Relaxed structures: Fm-3m CaS(100) on P-3m1 CaCd2Sb2(0001)

6 cells of CaS(100) on 5 of CaCd2Sb2(0001), with [01-1] along [1-100]; the film is strained by +0.5% and −3.3% in the plane and +0.7% along its normal. The learned potential PET-MAD placed the film on the substrate, for up to three pairs of terminations. DFT then relaxed up to 6 Å on each side of the interface, with the rest of the substrate held and the rest of the film rigid, and the same atoms of each slab alone.

The interface (57 Ca, 30 Cd, 42 S and 30 Sb atoms), relaxed in r2SCAN+rVV10:
159
Lattice="0 8.0813 0 -11.6644 -4.0407 0 0 0 53.76" pbc="T T F"
Cd -9.334 -2.693 6.847
Cd -7.001 1.348 6.847
Cd -2.335 1.348 6.847
Cd -4.668 5.389 6.847
Cd -0.002 5.389 6.847
Sb -7.001 -1.343 7.39
Sb -9.334 2.697 7.39
Sb -4.668 2.697 7.39
Sb -0.002 2.697 7.39
Sb -2.335 6.738 7.39
Ca -9.331 0 9.354
Ca -4.665 0 9.354
Ca 0.001 0 9.354
Ca -6.998 4.041 9.354
Ca -2.332 4.041 9.354
Sb -9.331 -2.694 11.124
Sb -6.999 1.347 11.124
Sb -2.333 1.347 11.124
Sb -4.666 5.388 11.124
Sb 0 5.388 11.124
Cd -6.999 -1.347 12.139
Cd -9.331 2.694 12.139
Cd -4.666 2.694 12.139
Cd 0 2.694 12.139
Cd -2.333 6.734 12.139
Cd -9.331 -2.694 14.103
Cd -6.999 1.347 14.103
Cd -2.333 1.347 14.103
Cd -4.666 5.388 14.103
Cd 0 5.388 14.103
Sb -6.999 -1.347 15.117
Sb -9.331 2.694 15.117
Sb -4.666 2.694 15.117
Sb 0 2.694 15.117
Sb -2.333 6.734 15.117
Ca -9.331 0 16.91
Ca -4.666 0 16.91
Ca 0 0 16.91
Ca -6.999 4.041 16.91
Ca -2.333 4.041 16.91
Sb -9.331 -2.694 18.703
Sb -6.999 1.347 18.703
Sb -2.333 1.347 18.703
Sb -4.666 5.388 18.703
Sb 0 5.388 18.703
Cd -6.999 -1.347 19.718
Cd -9.331 2.694 19.718
Cd -4.666 2.694 19.718
Cd 0 2.694 19.718
Cd -2.333 6.734 19.718
Cd -9.331 -2.694 21.682
Cd -6.999 1.347 21.682
Cd -2.333 1.347 21.682
Cd -4.666 5.388 21.682
Cd 0 5.388 21.682
Sb -11.66 -1.348 22.678
Sb -6.995 -1.339 22.677
Sb -9.336 2.693 22.677
Sb -4.666 2.682 22.699
Sb -2.335 6.742 22.677
Ca -2.327 4.05 24.428
Ca -7.008 4.05 24.426
Ca -11.663 -4.026 24.464
Ca -9.338 0.014 24.459
Ca -4.665 -0.014 24.495
Sb -9.207 -2.672 26.293
Sb -4.665 5.407 26.31
Sb -0.128 5.409 26.294
Sb -7.134 1.402 26.38
Sb -2.216 1.406 26.386
Cd -4.679 2.688 26.837
Cd -11.454 -1.264 27.128
Cd -9.548 2.779 27.132
Cd -6.917 -1.272 27.173
Cd -2.412 6.81 27.177
S -10.521 -1.029 29.756
S -6.594 -1.039 29.821
Ca -8.47 1.004 29.784
Ca -4.644 1.028 29.834
Ca -0.826 1.004 29.793
S -10.442 3.011 29.759
Ca -8.548 5.027 29.759
Ca -4.648 5.016 29.76
Ca -0.749 5.028 29.759
S -2.703 7.042 29.826
S -6.569 3.043 29.859
S -2.723 3.045 29.868
Ca -10.493 -1.022 32.629
S -8.536 0.989 32.622
S -4.648 0.985 32.641
S -0.759 0.989 32.625
Ca -10.467 3.018 32.631
Ca -6.587 3.032 32.639
Ca -2.708 3.033 32.642
S -8.549 5.05 32.627
S -0.746 5.051 32.63
Ca -6.596 -1.033 32.661
S -4.649 5.057 32.652
Ca -2.7 7.048 32.664
S -10.48 -1.02 35.486
S -6.591 -1.02 35.486
Ca -8.536 1 35.486
Ca -4.647 1 35.486
Ca -0.759 1 35.486
S -10.48 3.02 35.486
S -6.591 3.02 35.486
S -2.703 3.02 35.486
Ca -8.536 5.041 35.486
Ca -4.647 5.041 35.486
Ca -0.759 5.041 35.486
S -2.703 7.061 35.486
Ca -10.48 -1.02 38.348
Ca -6.591 -1.02 38.348
S -8.536 1 38.348
S -4.647 1 38.348
S -0.759 1 38.348
Ca -10.48 3.02 38.348
Ca -6.591 3.02 38.348
Ca -2.703 3.02 38.348
S -8.536 5.041 38.348
S -4.647 5.041 38.348
S -0.759 5.041 38.348
Ca -2.703 7.061 38.348
S -10.48 -1.02 41.209
S -6.591 -1.02 41.209
Ca -8.536 1 41.209
Ca -4.647 1 41.209
Ca -0.759 1 41.209
S -10.48 3.02 41.209
S -6.591 3.02 41.209
S -2.703 3.02 41.209
Ca -8.536 5.041 41.209
Ca -4.647 5.041 41.209
Ca -0.759 5.041 41.209
S -2.703 7.061 41.209
S -8.535 0.999 44.042
S -4.647 0.999 44.042
S -0.759 0.999 44.042
S -8.535 5.04 44.042
S -4.647 5.04 44.042
S -0.759 5.04 44.042
Ca -10.478 -1.022 44.078
Ca -6.59 -1.022 44.078
Ca -10.478 3.019 44.078
Ca -6.59 3.019 44.078
Ca -2.702 3.019 44.078
Ca -2.702 7.06 44.078
Ca -8.532 0.997 46.849
Ca -4.644 0.997 46.849
Ca -0.756 0.997 46.849
Ca -8.532 5.038 46.849
Ca -4.644 5.038 46.849
Ca -0.756 5.038 46.849
S -10.476 -1.023 46.932
S -6.588 -1.022 46.932
S -10.476 3.018 46.932
S -6.588 3.018 46.932
S -2.7 3.018 46.932
S -2.7 7.059 46.932

The strained slab of Fm-3m CaS(100) alone (42 Ca and 42 S atoms), relaxed in r2SCAN+rVV10:
84
Lattice="0 8.0813 0 -11.6644 -4.0407 0 0 0 30.24" pbc="T T F"
S -10.478 -1.016 6.534
S -6.59 -1.016 6.534
S -10.478 3.025 6.534
S -6.59 3.024 6.534
S -2.702 3.025 6.534
S -2.702 7.066 6.535
Ca -8.534 1.004 6.629
Ca -4.646 1.004 6.629
Ca -0.757 1.005 6.629
Ca -8.534 5.045 6.629
Ca -4.646 5.045 6.629
Ca -0.758 5.046 6.629
Ca -10.479 -1.015 9.398
Ca -6.591 -1.015 9.397
S -8.535 1.006 9.419
S -4.647 1.006 9.419
S -0.758 1.006 9.419
Ca -10.479 3.026 9.397
Ca -6.591 3.026 9.398
Ca -2.703 3.026 9.398
S -8.535 5.046 9.42
S -4.646 5.046 9.42
S -0.758 5.047 9.419
Ca -2.703 7.067 9.397
S -10.479 -1.013 12.259
S -6.591 -1.013 12.259
Ca -8.535 1.007 12.259
Ca -4.647 1.007 12.259
Ca -0.759 1.007 12.259
S -10.479 3.027 12.259
S -6.591 3.028 12.259
S -2.703 3.027 12.259
Ca -8.535 5.048 12.259
Ca -4.647 5.048 12.259
Ca -0.759 5.048 12.259
S -2.703 7.068 12.259
Ca -10.479 -1.013 15.121
Ca -6.591 -1.013 15.121
S -8.535 1.007 15.121
S -4.647 1.007 15.121
S -0.759 1.007 15.121
Ca -10.479 3.027 15.121
Ca -6.591 3.028 15.121
Ca -2.703 3.027 15.121
S -8.535 5.048 15.121
S -4.647 5.048 15.121
S -0.759 5.048 15.121
Ca -2.703 7.068 15.121
S -10.479 -1.013 17.983
S -6.591 -1.013 17.983
Ca -8.535 1.007 17.983
Ca -4.647 1.007 17.983
Ca -0.759 1.007 17.983
S -10.479 3.027 17.983
S -6.591 3.028 17.983
S -2.703 3.027 17.983
Ca -8.535 5.048 17.983
Ca -4.647 5.048 17.983
Ca -0.759 5.048 17.983
S -2.703 7.068 17.983
S -8.535 1.006 20.816
S -4.646 1.006 20.816
S -0.758 1.006 20.816
S -8.535 5.047 20.816
S -4.646 5.047 20.816
S -0.758 5.047 20.816
Ca -10.478 -1.014 20.851
Ca -6.59 -1.014 20.851
Ca -10.478 3.026 20.851
Ca -6.59 3.026 20.851
Ca -2.702 3.026 20.851
Ca -2.702 7.067 20.851
Ca -8.532 1.004 23.623
Ca -4.644 1.004 23.623
Ca -0.756 1.004 23.623
Ca -8.532 5.045 23.623
Ca -4.644 5.045 23.623
Ca -0.756 5.045 23.623
S -10.476 -1.015 23.705
S -6.588 -1.015 23.705
S -10.476 3.025 23.705
S -6.588 3.025 23.705
S -2.7 3.025 23.705
S -2.7 7.066 23.705
